Relaxed structures: Cmcm ZrSi(010) on I4/mmm Pt2Si(101)

2 cells of ZrSi(010) on 2 of Pt2Si(101), with [100] along [010]; the film is strained by +4.7% and −4.8% in the plane and −0.1% along its normal. The learned potential PET-MAD placed the film on the substrate, for up to three pairs of terminations. DFT then relaxed up to 6 Å on each side of the interface, with the rest of the substrate held and the rest of the film rigid, and the same atoms of each slab alone.

The interface (16 Pt, 20 Si and 12 Zr atoms), relaxed in r2SCAN+rVV10:
48
Lattice="3.9379 0 0 0 7.1388 0 0 0 40.32" pbc="T T F"
Pt 1.966 1.586 7.071
Pt 3.935 5.156 7.071
Si 3.936 0.376 7.55
Si 1.967 3.946 7.55
Pt 3.936 2.788 8.51
Pt 1.967 6.358 8.51
Pt 3.937 0.417 10.086
Pt 1.968 3.987 10.086
Si 3.937 2.768 10.919
Si 1.968 6.337 10.919
Pt 1.969 1.553 11.724
Pt 0 5.122 11.724
Pt 0 2.639 13.366
Pt 1.969 6.208 13.366
Si 1.969 1.394 14.18
Si 0 4.964 14.189
Pt 0 0.158 15.006
Pt 1.969 3.717 15.006
Pt 1.969 1.298 16.636
Pt 0 4.8 16.655
Si 0 0.055 17.448
Si 1.969 3.636 17.485
Pt 1.969 6.018 18.221
Pt 0 2.369 18.386
Si 1.969 2.351 20.024
Si 1.969 5.855 20.476
Zr 3.937 0.498 20.61
Zr 0 4.115 20.732
Zr 1.969 2.358 22.801
Zr 1.969 5.927 23.019
Si 0 0.591 23.451
Si 0 4.125 23.486
Si 3.937 2.359 25.109
Si 3.937 5.929 25.109
Zr 1.969 0.575 25.75
Zr 1.969 4.144 25.75
Zr 0 2.36 27.841
Zr 0 5.929 27.841
Si 1.969 0.575 28.48
Si 1.969 4.144 28.48
Si 1.968 2.362 30.078
Si 1.968 5.931 30.078
Zr 0.001 0.575 30.648
Zr 0.001 4.145 30.648
Zr 1.967 2.355 32.848
Zr 1.967 5.925 32.848
Si 3.937 0.57 33.35
Si 3.937 4.14 33.35

The strained slab of Cmcm ZrSi(010) alone (12 Si and 12 Zr atoms), relaxed in r2SCAN+rVV10:
24
Lattice="3.9379 0 0 0 7.1388 0 0 0 26.88" pbc="T T F"
Si 1.964 2.601 6.845
Si 1.964 6.171 6.845
Zr 3.933 0.817 7.352
Zr 3.933 4.386 7.352
Zr 1.965 2.603 9.56
Zr 1.965 6.172 9.56
Si 3.934 0.818 10.129
Si 3.934 4.388 10.129
Si 3.934 2.603 11.755
Si 3.934 6.173 11.755
Zr 1.966 0.819 12.396
Zr 1.966 4.389 12.396
Zr 3.934 2.604 14.486
Zr 3.934 6.174 14.486
Si 1.966 0.819 15.125
Si 1.966 4.388 15.125
Si 1.965 2.606 16.724
Si 1.965 6.176 16.724
Zr 3.935 0.82 17.294
Zr 3.935 4.389 17.294
Zr 1.964 2.599 19.493
Zr 1.964 6.169 19.493
Si 3.933 0.815 19.995
Si 3.933 4.384 19.995
